Relaxed structures: P4/nmm LaSF(001) on I-42m Cu2CdSiTe4(001)

5 cells of LaSF(001) on 2 of Cu2CdSiTe4(001), with [2-10] along [110]; the film is strained by −4.2% and −4.2% in the plane and +4.5% along its normal. The learned potential PET-MAD placed the film on the substrate, for up to three pairs of terminations. DFT then relaxed up to 6 Å on each side of the interface, with the rest of the substrate held and the rest of the film rigid, and the same atoms of each slab alone.

The interface (8 Cd, 16 Cu, 30 F, 30 La, 30 S, 8 Si and 32 Te atoms), relaxed in r2SCAN+rVV10:
154
Lattice="6.1193 6.1193 0 -6.1193 6.1193 0 0 0 57.6" pbc="T T F"
Te -1.181 1.543 6.902
Te 1.202 4.6 6.899
Cu -3.065 6.151 6.895
Cu 3.054 6.152 6.895
Te -1.181 7.663 6.902
Te 1.202 10.719 6.899
Cd 3.054 3.055 8.439
Cd 3.054 9.174 8.439
Si -0.002 0.001 8.534
Si -0.002 6.121 8.534
Te -1.428 4.713 10.103
Te 4.691 4.713 10.103
Te -4.696 7.525 10.108
Te 1.423 7.525 10.108
Cu 0 3.06 11.457
Cu -3.06 6.119 11.457
Cu 3.06 6.119 11.457
Cu 0 9.179 11.457
Te -1.655 1.655 12.812
Te -4.465 4.465 12.812
Te 1.655 4.465 12.812
Te -1.655 7.774 12.812
Cd 0 0 14.403
Si -3.06 3.06 14.403
Si 3.06 3.06 14.403
Cd 0 6.119 14.403
Te 1.655 1.655 15.995
Te -1.655 4.465 15.995
Te 4.465 4.465 15.995
Te 1.655 7.774 15.995
Cu 0 3.06 17.351
Cu -3.06 6.119 17.351
Cu 3.06 6.119 17.351
Cu 0 9.179 17.351
Te -1.405 1.405 18.706
Te -4.714 4.714 18.706
Te 1.405 4.714 18.706
Te -1.405 7.524 18.706
Si 0 0 20.297
Cd -3.06 3.06 20.297
Cd 3.06 3.06 20.297
Si 0 6.119 20.297
Te 1.405 1.405 21.889
Te -1.405 4.714 21.889
Te 4.714 4.714 21.889
Te 1.405 7.524 21.889
Cu 0 3.06 23.244
Cu -3.06 6.119 23.244
Cu 3.06 6.119 23.244
Cu 0 9.179 23.244
Te -4.483 4.488 24.563
Te 1.635 4.465 24.623
Te 4.487 7.747 24.559
Te -1.637 7.77 24.633
Si -3.031 3.082 26.096
Si 3.029 3.036 26.217
Cd 6.084 6.085 26.219
Cd 0.043 6.151 26.289
Te -1.726 4.474 27.744
Te 4.289 4.574 27.811
Te -4.357 7.59 27.798
Te 1.814 7.818 27.779
Cu -0.308 2.601 28.683
Cu 0.261 9.58 28.682
S -0.828 1.817 30.768
S 0.435 10.373 30.81
S 2.858 3.044 30.981
S -2.03 5.522 30.983
S 1.589 6.658 30.962
La 4.057 5.475 31.83
La -4.477 6.721 31.84
La 2.849 9.151 31.821
La 0.402 4.26 31.914
La -0.826 7.925 31.922
F 0.985 2.404 33.516
F -1.448 3.617 33.506
F -3.903 4.864 33.497
F 2.249 4.872 33.548
F 5.907 6.096 33.459
F 3.483 7.322 33.481
F 1.029 8.559 33.508
F -1.404 9.789 33.516
F -0.211 6.092 33.566
F -2.671 7.323 33.553
La -0.825 1.804 35.184
La 2.849 3.036 35.184
La -2.053 5.476 35.181
La 1.631 6.71 35.183
La 0.404 10.383 35.183
S 0.401 4.258 36.092
S 4.073 5.482 36.092
S -4.494 6.706 36.092
S -0.823 7.93 36.092
S 2.849 9.154 36.092
S -0.823 1.81 38.205
S 2.848 3.034 38.205
S -2.047 5.481 38.205
S 1.624 6.705 38.205
S 0.401 10.377 38.205
La 0.4 4.257 39.121
La 4.072 5.481 39.121
La -4.495 6.704 39.121
La -0.824 7.928 39.121
La 2.848 9.152 39.121
F 1.013 2.422 40.77
F -1.435 3.647 40.774
F -3.882 4.87 40.77
F 2.237 4.87 40.774
F -0.211 6.094 40.77
F 5.908 6.094 40.774
F -2.659 7.318 40.774
F 3.461 7.317 40.77
F 1.013 8.542 40.774
F -1.435 9.765 40.77
La -0.823 1.81 42.423
La 2.848 3.034 42.423
La -2.047 5.481 42.423
La 1.625 6.705 42.423
La 0.401 10.377 42.423
S 0.401 4.258 43.338
S 4.073 5.482 43.338
S -4.494 6.706 43.338
S -0.823 7.93 43.338
S 2.849 9.154 43.338
S -0.823 1.81 45.451
S 2.848 3.034 45.451
S -2.047 5.481 45.451
S 1.624 6.705 45.451
S 0.401 10.377 45.451
La 0.398 4.255 46.369
La 4.07 5.479 46.369
La -4.497 6.703 46.369
La -0.825 7.927 46.369
La 2.846 9.15 46.369
F 1.016 2.428 48.034
F -1.433 3.646 48.036
F -3.88 4.875 48.034
F 2.238 4.87 48.036
F -0.208 6.099 48.034
F 5.91 6.094 48.036
F -2.657 7.318 48.036
F 3.464 7.323 48.034
F 1.014 8.542 48.036
F -1.432 9.771 48.034
La -0.817 1.81 49.709
La 2.855 3.034 49.709
La -2.041 5.481 49.709
La 1.631 6.705 49.709
La 0.407 10.377 49.709
S 0.412 4.259 50.7
S 4.083 5.483 50.7
S -4.484 6.707 50.7
S -0.812 7.93 50.7
S 2.859 9.154 50.7

The strained slab of P4/nmm LaSF(001) alone (30 F, 30 La and 30 S atoms), relaxed in r2SCAN+rVV10:
90
Lattice="6.1193 6.1193 0 -6.1193 6.1193 0 0 0 33.6" pbc="T T F"
S -0.825 1.811 6.891
S 2.847 3.035 6.891
S -2.049 5.482 6.891
S 1.623 6.706 6.891
S 0.399 10.378 6.891
La 0.399 4.259 7.886
La 4.071 5.482 7.886
La -4.496 6.706 7.886
La -0.825 7.93 7.886
La 2.847 9.154 7.886
F 1.011 2.423 9.544
F -1.436 3.646 9.544
F -3.884 4.871 9.544
F 2.235 4.87 9.544
F -0.212 6.095 9.544
F 5.907 6.094 9.544
F -2.66 7.318 9.544
F 3.459 7.319 9.544
F 1.011 8.541 9.544
F -1.436 9.766 9.544
La -0.825 1.811 11.203
La 2.847 3.035 11.203
La -2.048 5.482 11.203
La 1.623 6.706 11.203
La 0.399 10.378 11.203
S 0.399 4.259 12.122
S 4.071 5.483 12.122
S -4.496 6.706 12.122
S -0.825 7.93 12.122
S 2.847 9.154 12.122
S -0.825 1.81 14.235
S 2.846 3.034 14.235
S -2.049 5.482 14.235
S 1.622 6.706 14.235
S 0.398 10.377 14.235
La 0.398 4.257 15.151
La 4.069 5.481 15.151
La -4.497 6.705 15.151
La -0.826 7.929 15.151
La 2.846 9.153 15.151
F 1.011 2.423 16.801
F -1.437 3.647 16.804
F -3.884 4.87 16.801
F 2.235 4.871 16.804
F -0.213 6.094 16.801
F 5.906 6.095 16.804
F -2.661 7.319 16.804
F 3.459 7.318 16.801
F 1.011 8.543 16.804
F -1.437 9.766 16.801
La -0.825 1.81 18.454
La 2.846 3.034 18.454
La -2.049 5.482 18.454
La 1.623 6.706 18.454
La 0.399 10.377 18.454
S 0.399 4.259 19.368
S 4.071 5.483 19.368
S -4.496 6.706 19.368
S -0.825 7.93 19.368
S 2.847 9.154 19.368
S -0.825 1.81 21.481
S 2.846 3.034 21.481
S -2.049 5.482 21.481
S 1.622 6.706 21.481
S 0.398 10.377 21.481
La 0.396 4.256 22.4
La 4.068 5.479 22.4
La -4.499 6.703 22.4
La -0.827 7.927 22.4
La 2.844 9.151 22.4
F 1.014 2.428 24.065
F -1.435 3.647 24.067
F -3.882 4.876 24.065
F 2.236 4.871 24.067
F -0.21 6.1 24.065
F 5.908 6.095 24.067
F -2.659 7.318 24.067
F 3.462 7.324 24.065
F 1.012 8.542 24.067
F -1.434 9.771 24.065
La -0.819 1.81 25.74
La 2.852 3.034 25.74
La -2.043 5.482 25.74
La 1.629 6.706 25.74
La 0.405 10.377 25.74
S 0.409 4.259 26.731
S 4.081 5.483 26.731
S -4.486 6.707 26.731
S -0.814 7.931 26.731
S 2.857 9.155 26.731
